Relaxed surfaces of K2NaMoO3F3 (R3)

Miller indices refer to the conventional cell with roughly a = 5.9 Å, c = 14.4 Å. A slab's termination, or an adsorbate's site, needn't be the most stable one. Unless it was free, the lattice is the bulk crystal's, which may come from another functional.

A (11-20) slab (12 F, 8 K, 4 Mo, 4 Na and 12 O atoms), relaxed in r2SCAN+rVV10 with the first 16 atoms held:
40
Lattice="5.9018 0 0 0.0807 8.3173 0 0 0 27.0786" pbc="T T F"
F 5.923 6.43 12.04
Mo 0.264 0.185 12.098
K 3.108 2.175 12.098
Na 0.116 4.212 12.098
K 3.165 6.345 12.098
O 5.9 1.916 12.152
F 4.651 8.247 13.437
O 1.457 8.264 13.432
O 4.314 4.182 13.641
F 1.602 4.171 13.748
Na 3.027 0.053 15.029
K 0.174 2.187 15.029
F 2.932 2.271 14.971
Mo 3.255 4.343 15.029
K 0.197 6.334 15.029
O 2.989 6.075 15.083
O 4.416 4.056 7.837
F 1.612 4.147 8.095
Mo 3.311 4.369 9.112
O 3.134 6.136 9.107
Na 3.03 0.071 9.257
F 2.939 2.243 9.291
K 0.217 2.406 9.307
K 0.283 6.068 9.34
O 4.379 4.147 10.516
F 1.732 4.25 10.643
O 1.282 0.012 10.67
F 4.516 0.011 10.812
F 1.67 4.09 16.384
O 4.334 4.1 16.401
F 4.632 0.13 16.492
O 1.375 0.021 16.609
K 3.177 1.923 17.774
F 5.911 6.401 17.797
K 3.194 6.567 17.829
Na 0.124 4.228 17.875
Mo 0.307 0.215 18.019
O 0.142 1.98 18.068
F 4.589 8.298 19.032
O 1.487 8.177 19.288

A (10-11) slab (18 F, 12 K, 6 Mo, 6 Na and 18 O atoms), relaxed in r2SCAN+rVV10 with the first 22 atoms held:
60
Lattice="5.9018 0 0 -0.0807 10.1751 0 0 0 29.9333" pbc="T T F"
Na 0.036 3.356 12.571
Na 2.946 8.443 12.571
K 3.027 5.021 13.744
K 0.036 10.108 13.744
O 2.908 0.176 13.849
O 5.819 5.264 13.849
F 1.579 2.54 13.943
O 4.286 2.523 13.938
O 1.295 7.61 13.938
F 4.49 7.627 13.943
Mo 3.175 1.56 14.891
Mo 0.183 6.648 14.891
F 1.521 0.963 16.037
F 4.432 6.051 16.037
O 4.233 0.893 16.118
F 2.851 3.221 16.132
K 0.093 3.323 16.133
O 1.242 5.98 16.118
F 5.762 8.308 16.132
K 3.003 8.411 16.133
Na 2.946 5.067 17.362
Na -0.045 10.155 17.362
Na 0.031 6.755 7.949
O 2.714 3.616 8.991
O 4.277 5.852 8.99
O 5.751 8.658 8.95
O 1.4 0.781 9.106
K 0.089 3.142 9.219
F 1.596 6.103 9.176
F 4.577 0.859 9.324
K 3.08 8.491 9.293
Mo 3.154 4.939 10.009
Mo 0.2 10.015 10.031
O 4.24 4.189 11.173
F 1.513 4.441 11.23
O 1.269 9.274 11.225
K 3.062 1.596 11.344
F 3.008 6.605 11.304
F 4.504 9.383 11.307
F 0.102 1.484 11.368
K 0.053 6.735 11.425
K 0.05 6.743 18.472
F 1.685 9.264 18.489
K 3.053 1.619 18.605
F 4.537 4.197 18.567
O 0.054 1.835 18.678
O 1.301 4.264 18.713
O 2.865 6.913 18.81
O 4.391 9.152 18.908
Mo 0.197 3.281 19.676
Mo 3.092 8.362 19.785
F 4.423 2.726 20.685
K 3.027 4.877 20.692
F 1.215 7.921 20.716
F 2.651 10.1 20.712
K 0.143 0.153 20.823
F 5.676 5.065 20.796
O 1.219 2.759 20.975
O 3.891 7.71 21.216
Na 5.772 6.84 21.903

A (01-12) slab (9 F, 6 K, 3 Mo, 3 Na and 9 O atoms), relaxed in r2SCAN+rVV10 with the first 10 atoms held:
30
Lattice="5.8612 0 0 0 5.9018 0 0 0 26.2183" pbc="T T F"
F 1.339 4.651 11.939
O 4.474 1.403 12.032
O 1.334 1.457 11.956
F 4.58 4.593 12.021
Na 2.931 3.108 12.062
Mo 0 0.345 12.194
O 0.054 0.079 13.925
K 2.931 0.254 14.195
K 0 3.189 14.184
F 2.873 3.013 14.28
Na 5.849 0.044 7.718
O 4.344 4.112 7.655
F 4.056 1.497 7.777
O 1.651 4.25 7.759
F 1.582 1.64 8.023
Mo 2.964 3.167 8.123
O 3.047 3.166 9.864
K 2.908 0.167 9.967
K 0.039 3.163 9.959
F 5.799 0.014 10.115
F 4.275 1.734 16.081
O 4.265 4.435 16.145
Na 0.007 0.171 16.242
F 1.649 1.671 16.166
O 1.542 4.381 16.219
Mo 2.929 3.32 16.346
O 2.979 3.008 18.08
K 5.859 2.966 18.129
K 3.055 0.295 18.151
F 5.707 0.364 18.44

A (0001) slab (18 F, 12 K, 6 Mo, 6 Na and 18 O atoms), relaxed in r2SCAN+rVV10 with the first 22 atoms held:
60
Lattice="5.8612 0 0 0 10.152 0 0 0 30.0656" pbc="T T F"
Na 0 3.384 12.615
Na 2.931 8.46 12.615
F 5.803 1.513 13.809
F 1.65 4.269 13.809
F 4.27 4.37 13.809
F 2.873 6.589 13.809
F 4.58 9.345 13.809
F 1.339 9.446 13.809
K 2.931 1.692 13.898
K 0 6.768 13.898
Mo 0 0 15.262
Mo 2.931 5.076 15.262
O 4.474 0.739 16.037
O 1.334 0.832 16.037
O 2.985 3.505 16.037
O 1.543 5.815 16.037
O 4.264 5.908 16.037
O 0.054 8.581 16.037
K 0 3.384 16.336
K 2.931 8.46 16.336
Na 2.931 1.692 17.45
Na 0 6.768 17.45
Na 0.117 0.057 8.082
F 1.997 0.682 8.784
F 2.851 3.158 9.012
F 4.589 1.197 9.148
K 5.807 3.627 9.086
F 1.27 6.122 9.058
F 5.731 8.383 9.097
F 4.536 6.005 9.151
K 2.956 8.225 9.179
Mo 2.928 1.699 10.399
Mo 0.003 6.769 10.503
O 3.046 0.101 11.137
O 1.401 2.269 11.066
K 2.928 5.094 11.306
O 0.097 5.216 11.318
O 4.498 7.509 11.33
O 1.339 7.637 11.254
O 4.09 2.592 11.366
K 5.829 10.125 11.47
K 5.857 0.016 18.653
F 4.59 2.502 18.728
F 1.354 2.658 18.687
F 5.769 4.888 18.68
K 2.942 5.072 18.719
F 1.708 7.596 18.703
F 4.352 7.893 18.807
F 2.775 10.012 18.802
Mo 0.025 3.379 20.163
Mo 2.881 8.449 20.224
K 2.941 1.836 20.715
O 1.354 4.26 20.848
K 5.838 6.627 20.787
O 4.49 4.103 20.895
O 3.085 6.878 20.904
O 0.141 1.801 20.972
O 1.368 8.993 20.953
O 4.069 9.422 21.096
Na 5.825 10.141 22.112

A (10-14) slab (12 F, 8 K, 4 Mo, 4 Na and 12 O atoms), relaxed in r2SCAN+rVV10 with the first 16 atoms held:
40
Lattice="5.8612 0 0 0 8.3177 0 0 0 27.1777" pbc="T T F"
Mo 2.931 4.318 11.845
Na 2.931 0.025 12.032
K 0 2.148 11.971
K 0 6.318 11.955
F 2.873 2.242 12.148
O 2.985 6.046 12.128
F 4.27 4.047 13.438
F 1.65 4.129 13.496
O 1.334 8.221 13.681
O 4.474 8.297 13.736
Mo 0 0.13 14.796
K 2.931 2.131 14.906
K 2.931 6.278 14.922
Na 0 4.156 14.982
O 0.054 1.859 15.079
F 5.803 6.372 15.099
O 1.38 8.232 7.799
O 4.469 8.297 7.816
Mo 0.007 0.193 8.806
O 0.048 1.951 9.081
Na 5.859 4.204 9.181
F 5.818 6.404 9.243
K 2.95 6.585 9.175
K 2.932 1.852 9.263
F 4.543 0.038 10.506
F 1.339 8.3 10.488
O 4.244 4.086 10.694
O 1.555 4.166 10.757
F 1.322 8.144 16.384
O 1.6 4.231 16.542
F 4.621 8.241 16.461
O 4.281 4.143 16.57
F 2.836 2.148 17.683
Mo 2.932 4.339 17.706
Na 2.936 0.012 17.816
K 0.003 6.022 17.842
K 0.017 2.335 17.874
O 2.99 6.077 18.01
F 1.566 4.004 19.13
F 4.199 3.869 19.165
